Relaxed structures from a DFT study of Ti on W's site at the stacking fault on (110) in WSi2 (I4/mmm)

They can include metastable forms and reference structures, such as a clean host or a free molecule. Learned potentials proposed many of the starting structures, and made any amorphous part.

A guest at one site (Si88TiW43), relaxed in r2SCAN:
132
Lattice="9.0289 0 0 4.4602 7.8503 0 -2.2572 0 24.9182" pbc="T T T"
Si 1.114 0.648 1.171
Si 5.628 0.648 1.17
W 3.372 1.962 1.168
W 7.887 1.962 1.168
Si 5.63 3.277 1.171
Si 10.145 3.276 1.17
Si 3.344 4.573 1.171
Si 7.858 4.573 1.171
W 5.602 5.888 1.168
W 10.117 5.888 1.168
Si 7.861 7.202 1.171
Si 12.375 7.202 1.171
W 0 0 3.439
Si 2.259 1.315 3.445
Si 6.773 1.315 3.443
Si 4.486 2.61 3.445
Si 9 2.61 3.444
W 2.23 3.926 3.439
W 6.745 3.925 3.439
Si 4.49 5.239 3.442
Si 9.003 5.239 3.443
Si 6.715 6.535 3.443
Si 11.23 6.536 3.443
W 8.975 7.849 3.439
Si 1.115 0.649 5.723
Si 5.625 0.648 5.716
W 3.372 1.962 5.708
W 7.887 1.962 5.711
Si 5.63 3.276 5.722
Si 10.149 3.276 5.715
Si 3.345 4.57 5.711
Si 7.857 4.571 5.716
W 5.602 5.887 5.712
W 10.117 5.887 5.715
Si 7.86 7.204 5.711
Si 12.377 7.203 5.716
W 4.517 0.003 7.981
Si 2.265 1.316 8.012
Si 6.777 1.313 7.983
Si 4.48 2.608 8.012
Si 8.997 2.611 7.983
W 2.227 3.921 7.982
W 6.749 3.93 7.977
Si 4.489 5.236 7.983
Si 9.002 5.235 7.986
Si 6.715 6.539 7.983
Si 11.232 6.539 7.986
W 4.455 7.844 7.977
Si 1.17 0.647 10.244
Si 5.654 0.641 10.245
W 7.887 1.963 10.243
Si 1.09 3.284 10.244
Si 5.575 3.277 10.243
Si 3.377 4.54 10.247
Si 7.881 4.574 10.242
W 5.602 5.888 10.24
W 10.117 5.888 10.235
Si 3.323 7.202 10.242
Si 7.828 7.236 10.247
Ti 3.372 1.963 10.261
Si 3.401 0.633 12.439
Si 3.344 3.292 12.439
Si 7.916 0.639 12.461
W 1.11 1.963 12.475
W 5.635 1.962 12.475
Si 7.858 3.286 12.461
Si 5.632 4.567 12.465
Si 10.139 4.575 12.467
W 3.341 5.901 12.486
W 7.863 5.875 12.487
Si 5.573 7.208 12.465
Si 10.095 7.201 12.467
W 2.258 0.005 14.721
W 6.774 0.001 14.736
Si -0.001 1.316 14.728
Si 4.519 1.31 14.72
Si 2.226 2.616 14.72
Si 6.745 2.61 14.728
W 4.487 3.922 14.721
W 9 3.925 14.736
Si 2.232 5.238 14.73
Si 6.747 5.237 14.729
Si 4.458 6.54 14.729
Si 8.973 6.539 14.73
Si -1.146 0.647 17
Si 3.368 0.648 16.996
W 1.116 1.961 16.998
W 5.628 1.965 16.998
Si 3.376 3.278 16.996
Si 7.89 3.279 17
Si 1.085 4.572 17.001
Si 5.598 4.572 17
W 3.346 5.886 16.998
W 7.858 5.89 16.998
Si 5.606 7.204 17
Si 10.12 7.205 17.001
W 2.257 0 19.271
W 6.772 0 19.271
Si 0.002 1.315 19.27
Si 4.516 1.315 19.271
Si 2.229 2.611 19.271
Si 6.742 2.61 19.27
W 4.487 3.925 19.272
W 9.002 3.926 19.271
Si 2.232 5.24 19.271
Si 6.746 5.24 19.271
Si 4.458 6.536 19.271
Si 8.972 6.536 19.272
Si -1.143 0.649 21.544
Si 3.371 0.649 21.544
W 1.115 1.963 21.542
W 5.63 1.963 21.543
Si 3.373 3.277 21.544
Si 7.888 3.277 21.544
Si 1.087 4.574 21.544
Si 5.601 4.573 21.543
W 3.345 5.888 21.543
W 7.86 5.888 21.542
Si 5.604 7.202 21.543
Si 10.118 7.202 21.544
W 2.257 0 23.814
W 6.772 0 23.815
Si 0.001 1.314 23.817
Si 4.516 1.314 23.816
Si 2.229 2.611 23.817
Si 6.743 2.611 23.816
W 4.487 3.925 23.815
W 9.002 3.925 23.814
Si 2.231 5.239 23.816
Si 6.746 5.239 23.817
Si 4.459 6.536 23.816
Si 8.973 6.536 23.817

A guest at one site (Si88TiW43), relaxed in r2SCAN:
132
Lattice="9.0289 0 0 4.4602 7.8503 0 -2.2572 0 24.9182" pbc="T T T"
Si 1.115 0.649 1.173
Si 5.628 0.648 1.172
W 3.372 1.963 1.166
W 7.886 1.964 1.166
Si 5.63 3.276 1.172
Si 10.145 3.276 1.172
Si 3.343 4.574 1.172
Si 7.859 4.574 1.172
W 5.603 5.886 1.166
W 10.116 5.887 1.166
Si 7.861 7.202 1.172
Si 12.374 7.201 1.173
W 0 0 3.431
W 4.514 0 3.435
Si 6.773 1.312 3.443
Si 4.485 2.61 3.446
Si 9.002 2.609 3.442
W 2.23 3.925 3.436
W 6.744 3.925 3.441
Si 4.487 5.241 3.442
Si 9.004 5.24 3.446
Si 6.716 6.538 3.444
Si 2.255 1.312 3.452
Si 11.234 6.538 3.453
Si 1.104 0.644 5.732
Si 5.624 0.648 5.715
W 3.375 1.966 5.708
W 7.883 1.966 5.707
Si 5.629 3.277 5.717
Si 10.146 3.278 5.713
Si 3.343 4.572 5.714
Si 7.86 4.573 5.718
W 5.606 5.884 5.706
W 10.114 5.884 5.708
Si 7.865 7.202 5.715
Si 12.385 7.206 5.732
Ti 0 -0.001 8.005
W 4.514 -0.001 7.987
Si 2.231 1.298 7.978
Si 6.783 1.301 7.982
Si 4.481 2.612 7.981
Si 9.005 2.59 7.98
W 2.23 3.925 7.988
W 6.744 3.925 7.991
Si 9.008 5.237 7.981
Si 4.484 5.26 7.98
Si 6.706 6.548 7.982
Si 11.258 6.552 7.978
Si 1.145 0.643 10.221
Si 5.653 0.648 10.243
Si 1.085 3.285 10.238
Si 5.599 3.28 10.238
Si 3.374 4.566 10.238
Si 7.89 4.571 10.238
Si 3.315 7.207 10.221
Si 7.836 7.203 10.243
W 3.38 1.963 10.252
W 7.884 1.972 10.255
W 5.605 5.878 10.255
W 10.11 5.887 10.252
Si 3.402 0.641 12.465
Si 7.911 0.641 12.457
W 1.114 1.962 12.47
W 5.628 1.962 12.487
Si 3.344 3.283 12.463
Si 7.855 3.286 12.464
Si 5.635 4.564 12.464
Si 10.145 4.568 12.464
W 3.347 5.889 12.471
W 7.861 5.889 12.486
Si 5.578 7.209 12.457
Si 10.087 7.21 12.465
W 2.257 0.001 14.729
W 6.773 0 14.729
Si 0.003 1.312 14.726
Si 4.516 1.312 14.73
Si 2.228 2.611 14.727
Si 6.743 2.613 14.73
W 4.486 3.927 14.726
W 9.004 3.924 14.726
Si 2.232 5.24 14.727
Si 6.747 5.238 14.73
Si 4.457 6.539 14.726
Si 8.973 6.539 14.73
Si -1.145 0.647 17.001
Si 3.368 0.647 17.001
W 1.115 1.963 16.997
W 5.629 1.963 16.997
Si 3.375 3.279 17.001
Si 7.891 3.279 17.001
Si 1.084 4.572 17.001
Si 5.598 4.572 17.001
W 3.345 5.888 16.997
W 7.86 5.887 16.997
Si 5.606 7.204 17
Si 10.121 7.204 17.001
W 2.257 0 19.27
W 6.772 0 19.269
Si 0.002 1.315 19.272
Si 4.516 1.315 19.272
Si 2.228 2.61 19.272
Si 6.743 2.611 19.273
W 4.487 3.925 19.27
W 9.002 3.926 19.27
Si 2.232 5.24 19.272
Si 6.747 5.24 19.272
Si 4.458 6.536 19.273
Si 8.973 6.536 19.273
Si -1.143 0.649 21.545
Si 3.371 0.649 21.545
W 1.115 1.963 21.541
W 5.63 1.963 21.54
Si 3.373 3.277 21.545
Si 7.888 3.277 21.545
Si 1.087 4.574 21.545
Si 5.601 4.574 21.545
W 3.345 5.888 21.54
W 7.86 5.888 21.541
Si 5.604 7.202 21.545
Si 10.118 7.202 21.545
W 2.257 0 23.812
W 6.772 0 23.812
Si 0.001 1.314 23.818
Si 4.515 1.314 23.817
Si 2.229 2.611 23.818
Si 6.743 2.611 23.818
W 4.487 3.925 23.812
W 9.002 3.925 23.813
Si 2.231 5.239 23.818
Si 6.746 5.24 23.818
Si 4.459 6.536 23.817
Si 8.973 6.536 23.818

A guest at one site (Si88TiW43), relaxed in r2SCAN:
132
Lattice="9.0289 0 0 4.4602 7.8503 0 -2.2572 0 24.9182" pbc="T T T"
Si 1.118 0.651 1.181
Si 5.628 0.65 1.171
W 3.372 1.963 1.158
W 7.886 1.963 1.162
Si 5.626 3.274 1.181
Si 10.145 3.275 1.171
Si 3.346 4.572 1.171
Si 7.858 4.573 1.173
W 5.602 5.888 1.162
W 10.117 5.888 1.166
Si 7.859 7.203 1.171
Si 12.375 7.202 1.174
Si 6.774 1.313 3.443
Si 8.999 2.612 3.443
W 2.225 3.933 3.429
W 6.748 3.927 3.432
Si 4.488 5.24 3.443
Si 9 5.238 3.447
Si 6.716 6.535 3.443
Si 11.233 6.537 3.447
W 4.457 7.848 3.432
W 8.979 7.842 3.429
Si 2.266 1.318 3.464
Si 4.478 2.607 3.464
Si 1.142 0.665 5.709
Si 5.613 0.658 5.709
Ti 3.372 1.963 5.717
W 7.887 1.962 5.717
Si 5.603 3.26 5.709
Si 10.16 3.267 5.709
Si 3.346 4.554 5.709
Si 7.852 4.57 5.71
W 5.602 5.888 5.718
W 10.117 5.888 5.719
Si 7.859 7.221 5.709
Si 12.382 7.205 5.709
Si 2.269 1.316 7.954
Si 6.776 1.31 7.977
Si 4.476 2.609 7.955
Si 8.998 2.614 7.977
W 2.226 3.93 8.006
W 6.748 3.927 7.999
Si 4.489 5.239 7.977
Si 9 5.237 7.973
Si 6.716 6.536 7.977
Si 11.233 6.537 7.973
W 4.456 7.847 7.999
W 8.978 7.844 8.006
Si 1.148 0.649 10.23
Si 5.66 0.646 10.241
W 7.887 1.963 10.248
Si 1.084 3.279 10.24
Si 5.596 3.277 10.229
Si 3.378 4.568 10.24
Si 7.887 4.57 10.239
W 5.603 5.888 10.249
W 10.116 5.888 10.244
Si 3.318 7.206 10.238
Si 7.827 7.207 10.24
W 3.372 1.962 10.254
Si 3.4 0.644 12.466
Si 7.915 0.644 12.466
W 1.115 1.963 12.479
W 5.63 1.962 12.478
Si 3.345 3.281 12.465
Si 7.858 3.282 12.466
Si 5.63 4.566 12.465
Si 10.145 4.569 12.465
W 3.344 5.888 12.476
W 7.86 5.888 12.477
Si 5.574 7.209 12.464
Si 10.09 7.206 12.465
W 2.257 0 14.727
W 6.772 0 14.727
Si 0.002 1.313 14.732
Si 4.517 1.313 14.731
Si 2.227 2.613 14.731
Si 6.742 2.613 14.731
W 4.488 3.926 14.727
W 9.002 3.926 14.728
Si 2.233 5.238 14.731
Si 6.746 5.238 14.731
Si 4.458 6.538 14.731
Si 8.972 6.538 14.731
Si -1.146 0.646 17.003
Si 3.368 0.647 17.003
W 1.115 1.963 16.996
W 5.629 1.963 16.997
Si 3.376 3.279 17.003
Si 7.89 3.279 17.003
Si 1.084 4.572 17.003
Si 5.598 4.572 17.003
W 3.345 5.888 16.997
W 7.859 5.888 16.996
Si 5.606 7.204 17.003
Si 10.121 7.204 17.003
W 2.257 0 19.269
W 6.772 0 19.269
Si 0.002 1.315 19.274
Si 4.517 1.315 19.274
Si 2.228 2.61 19.275
Si 6.742 2.61 19.274
W 4.487 3.925 19.27
W 9.002 3.925 19.269
Si 2.232 5.24 19.274
Si 6.747 5.24 19.274
Si 4.458 6.535 19.274
Si 8.973 6.536 19.274
Si -1.143 0.648 21.547
Si 3.371 0.648 21.546
W 1.115 1.963 21.54
W 5.63 1.963 21.54
Si 3.374 3.277 21.547
Si 7.888 3.277 21.546
Si 1.087 4.574 21.546
Si 5.601 4.573 21.547
W 3.345 5.888 21.54
W 7.86 5.888 21.539
Si 5.604 7.202 21.546
Si 10.118 7.202 21.547
W 6.771 0 23.811
Si 0 1.314 23.82
Si 4.515 1.315 23.819
Si 2.23 2.611 23.82
Si 6.744 2.61 23.818
W 4.488 3.925 23.811
W 9.001 3.926 23.81
Si 2.232 5.239 23.818
Si 6.745 5.239 23.819
Si 4.458 6.537 23.818
Si 8.974 6.536 23.819
W 6.718 7.849 23.81

A guest at one site (Si88TiW43), relaxed in r2SCAN:
132
Lattice="9.0289 0 0 4.4602 7.8503 0 -2.2572 0 24.9182" pbc="T T T"
Si 1.145 0.666 1.169
Si 5.614 0.66 1.168
Ti 3.372 1.963 1.17
W 7.887 1.963 1.17
Si 5.6 3.259 1.168
Si 10.16 3.265 1.168
Si 3.347 4.555 1.168
Si 7.856 4.572 1.168
W 5.602 5.888 1.17
W 10.117 5.888 1.17
Si 7.857 7.22 1.168
Si 12.378 7.204 1.168
Si 2.267 1.319 3.417
Si 6.774 1.313 3.437
Si 4.477 2.606 3.417
Si 8.999 2.612 3.437
Si 4.488 5.241 3.437
Si 9.001 5.238 3.432
Si 6.717 6.534 3.437
Si 11.233 6.537 3.432
W 2.226 3.933 3.457
W 6.747 3.927 3.452
W 4.458 7.849 3.452
W 8.979 7.842 3.457
Si 1.115 0.649 5.697
Si 5.625 0.649 5.707
W 3.372 1.962 5.73
W 7.887 1.962 5.725
Si 5.63 3.276 5.697
Si 10.148 3.276 5.707
Si 3.343 4.57 5.707
Si 7.856 4.571 5.705
W 5.603 5.888 5.725
W 10.117 5.888 5.721
Si 7.862 7.205 5.707
Si 12.378 7.204 5.705
W -0.001 -0.001 7.993
Si 2.259 1.312 7.976
Si 6.774 1.313 7.977
Si 4.486 2.613 7.976
Si 9 2.612 7.977
W 2.229 3.926 7.994
W 6.745 3.925 7.993
Si 4.49 5.237 7.978
Si 9.004 5.237 7.977
Si 6.715 6.538 7.978
Si 11.23 6.537 7.977
W 8.975 7.849 7.994
Si 1.143 0.645 10.242
Si 5.657 0.645 10.242
W 3.372 1.963 10.243
W 7.887 1.963 10.243
Si 1.087 3.28 10.242
Si 5.601 3.28 10.241
Si 3.373 4.57 10.242
Si 7.887 4.57 10.241
W 5.602 5.888 10.243
W 10.117 5.888 10.244
Si 3.317 7.205 10.241
Si 7.832 7.205 10.242
Si 3.4 0.645 12.469
Si 7.915 0.645 12.469
W 1.115 1.963 12.474
W 5.63 1.963 12.475
Si 3.345 3.28 12.469
Si 7.859 3.281 12.469
Si 5.63 4.57 12.469
Si 10.145 4.57 12.469
W 3.345 5.888 12.474
W 7.859 5.888 12.474
Si 5.575 7.206 12.469
Si 10.089 7.206 12.469
W 2.258 0.001 14.724
W 6.772 0.001 14.724
Si 0.002 1.313 14.734
Si 4.517 1.313 14.734
Si 2.228 2.613 14.734
Si 6.742 2.613 14.734
W 4.488 3.926 14.724
W 9.002 3.926 14.724
Si 2.232 5.238 14.734
Si 6.747 5.238 14.734
Si 4.458 6.538 14.734
Si 8.972 6.538 14.734
Si -1.146 0.647 17.006
Si 3.368 0.646 17.005
W 1.115 1.963 16.993
W 5.629 1.963 16.993
Si 3.376 3.279 17.005
Si 7.89 3.279 17.005
Si 1.084 4.572 17.005
Si 5.598 4.572 17.006
W 3.345 5.888 16.993
W 7.859 5.888 16.993
Si 5.606 7.204 17.005
Si 10.121 7.204 17.006
W 6.771 0 19.266
Si 0.002 1.315 19.277
Si 4.516 1.316 19.276
Si 2.229 2.611 19.278
Si 6.743 2.61 19.276
W 4.488 3.925 19.266
W 9.001 3.926 19.265
Si 2.233 5.239 19.276
Si 6.746 5.24 19.276
Si 4.458 6.536 19.276
Si 8.973 6.535 19.276
W 6.718 7.849 19.265
Si 3.371 0.65 21.547
W 1.115 1.962 21.529
W 5.63 1.962 21.534
Si 7.888 3.275 21.547
Si 1.089 4.572 21.547
Si 5.601 4.573 21.549
W 3.345 5.888 21.534
W 7.86 5.888 21.538
Si 5.602 7.203 21.547
Si 10.118 7.202 21.548
Si -1.139 0.651 21.556
Si 3.37 3.275 21.556
Si 0.009 1.319 23.837
Si 4.516 1.312 23.818
Si 2.221 2.606 23.837
Si 6.743 2.613 23.818
W 4.49 3.927 23.805
W 8.997 3.933 23.8
Si 2.23 5.241 23.818
Si 6.743 5.238 23.823
Si 4.46 6.535 23.818
Si 8.976 6.538 23.823
W 6.722 7.842 23.8
W 11.229 7.849 23.805

A guest at one site (Si88TiW43), relaxed in r2SCAN:
132
Lattice="9.0289 0 0 4.4602 7.8503 0 -2.2572 0 24.9182" pbc="T T T"
Si 5.62 0.644 1.147
Si 7.869 7.206 1.147
Si 1.113 0.65 1.166
W 3.368 1.97 1.185
W 7.889 1.964 1.18
Si 5.629 3.278 1.166
Si 10.142 3.275 1.161
Si 3.347 4.575 1.161
Si 7.86 4.572 1.166
W 5.6 5.886 1.18
W 10.121 5.88 1.185
Si 12.376 7.2 1.166
Si 2.26 1.313 3.437
Si 6.77 1.312 3.427
Si 4.487 2.609 3.437
Si 9 2.61 3.435
W 2.23 3.925 3.447
Si 4.49 5.24 3.435
Si 9.002 5.241 3.437
Si 6.719 6.538 3.428
Si 11.229 6.537 3.437
W 0 0 3.451
W 4.515 0 3.456
W 6.745 3.925 3.451
Si 1.112 0.646 5.707
Si 5.626 0.647 5.705
W 3.372 1.964 5.722
W 7.887 1.963 5.722
Si 5.634 3.278 5.707
Si 10.148 3.279 5.706
Si 3.341 4.571 5.707
Si 7.855 4.572 5.707
W 5.602 5.887 5.722
W 10.118 5.887 5.722
Si 7.863 7.203 5.705
Si 12.378 7.204 5.707
W 0 -0.001 7.991
W 4.514 -0.001 7.991
Si 2.26 1.312 7.978
Si 6.774 1.312 7.978
Si 4.485 2.612 7.978
Si 8.999 2.612 7.978
W 2.23 3.925 7.992
W 6.744 3.925 7.991
Si 4.49 5.237 7.978
Si 9.004 5.238 7.979
Si 6.715 6.537 7.978
Si 11.229 6.537 7.978
Si 1.143 0.645 10.243
Si 5.657 0.645 10.243
W 3.372 1.962 10.241
W 7.886 1.962 10.24
Si 1.087 3.28 10.243
Si 5.602 3.28 10.243
Si 3.372 4.57 10.243
Si 7.887 4.57 10.243
W 5.602 5.888 10.24
W 10.117 5.888 10.241
Si 3.317 7.205 10.243
Si 7.832 7.205 10.242
Si 3.4 0.645 12.47
Si 7.915 0.645 12.47
W 1.115 1.963 12.472
W 5.63 1.963 12.473
Si 3.345 3.28 12.47
Si 7.859 3.28 12.47
Si 5.63 4.57 12.47
Si 10.145 4.57 12.47
W 3.345 5.888 12.473
W 7.859 5.888 12.472
Si 5.575 7.205 12.47
Si 10.089 7.205 12.47
W 2.258 0.001 14.722
W 6.772 0.001 14.722
Si 0.003 1.313 14.734
Si 4.517 1.313 14.735
Si 2.228 2.613 14.734
Si 6.742 2.613 14.735
W 4.488 3.926 14.722
W 9.002 3.926 14.721
Si 2.233 5.238 14.735
Si 6.747 5.238 14.734
Si 4.458 6.538 14.735
Si 8.972 6.538 14.734
Si -1.146 0.646 17.006
Si 3.369 0.647 17.008
W 1.114 1.964 16.99
W 5.63 1.963 16.991
Si 3.376 3.278 17.006
Si 7.89 3.279 17.006
Si 1.084 4.572 17.006
Si 5.598 4.572 17.006
W 3.344 5.888 16.991
W 7.86 5.887 16.99
Si 5.605 7.204 17.007
Si 10.12 7.205 17.006
W 2.257 0 19.257
W 6.772 0 19.262
Si 0.003 1.313 19.275
Si 4.512 1.313 19.285
Si 2.229 2.609 19.276
Si 6.742 2.61 19.278
W 4.487 3.925 19.262
W 9.002 3.925 19.266
Si 2.232 5.24 19.277
Si 6.745 5.242 19.276
Si 4.462 6.538 19.286
Si 8.972 6.538 19.276
Si -1.144 0.65 21.547
W 1.111 1.97 21.527
W 5.632 1.964 21.533
Si 3.372 3.278 21.547
Si 5.603 4.572 21.547
W 3.343 5.886 21.533
W 7.864 5.88 21.527
Si 10.118 7.2 21.547
Si 3.363 0.644 21.566
Si 7.885 3.275 21.552
Si 1.09 4.575 21.552
Si 5.611 7.207 21.566
Ti 2.257 0 23.816
W 6.772 0 23.816
Si 0.016 1.302 23.816
Si 4.485 1.296 23.816
Si 2.232 2.592 23.816
Si 6.74 2.609 23.816
W 4.487 3.925 23.816
W 9.002 3.925 23.816
Si 2.234 5.241 23.816
Si 6.743 5.258 23.816
Si 8.959 6.548 23.815
Si 4.49 6.554 23.816
